BeCuGaS3 (Cm)

This crystal was modelled from BeCuGaSe3 (Cm; itself a constructed crystal) by replacing Se by S.

Structure relaxed by HSE06 in our DFT code. Relaxed separately: r2SCAN (our DFT code), r2SCAN+SOC (our DFT code) and the hybrid revPBE0+SOC (our DFT code).

Computing times, on virtual CPUs of a shared AMD EPYC server
Method | k-points | One run
HSE06 (our DFT code) | 7×7×5 | 2 min on 2 CPUs
r2SCAN (our DFT code) | 7×7×5 | 49 s on 1 CPU
r2SCAN+SOC (our DFT code) | 7×7×5 | 1.7 min on 1 CPU
mBEEF (VASP) | 7×7×5 | not given
revPBE0+SOC (our DFT code) | 4×4×3 | 4 min on 2 CPUs
One run is the wall time to compute the 6-atom cell from scratch, at fixed geometry with those k-points, plus any analysis of its bands, orbitals and charges, which differs between methods. Semilocal runs correct the energies, forces and stresses of revPBE0+SOC (our DFT code) for a coarse k-mesh, and a single run's time leaves them out.

The formation energy's elemental references include the S8 molecule. revPBE0 is a global hybrid on revPBE. revPBE0 typically makes a semiconductor's gap 0.6 eV too wide.

The crystal is monoclinic (Cm). Its primitive cell in POSCAR format:
BeCuGaS3
1.0
6.0509 -1.8187 -0.0164
6.0509 1.8187 -0.0164
-2.2354 0 4.7166
Be Cu Ga S
1 1 1 3
Direct
0.6593 0.6593 0.6552
0.9994 0.9994 0.9949
0.3293 0.3293 0.3148
0.8189 0.8189 0.577
0.5057 0.5057 0.2718
0.1646 0.1646 0.8807

Be has 4 S at 2.06 to 2.15 Å; Ga has 4 S at 2.24 to 2.31 Å; Cu has 4 S at 2.30 to 2.33 Å.

Property | Method and value
Band gap (eV) | HSE06 gives 2.57, r2SCAN gives 1.72, r2SCAN+SOC gives 1.72, revPBE0+SOC gives 3.28
Formation energy (eV/atom) | HSE06 gives −0.862, r2SCAN gives −0.875, r2SCAN+SOC gives −0.874
Volume per atom (Å³) | HSE06 gives 17.28, r2SCAN gives 17.11, r2SCAN+SOC gives 17.11, revPBE0+SOC gives 17.56
Harmonic-mean electron mass (m_e) | r2SCAN gives 0.268, r2SCAN+SOC gives 0.268
Highest TO phonon at Γ (cm⁻¹) | HSE06 gives 587, r2SCAN gives 575, revPBE0+SOC gives 578

In HSE06 the gap is nearly direct.

At 0 K, HSE06 finds no imaginary vibration at the zone centre.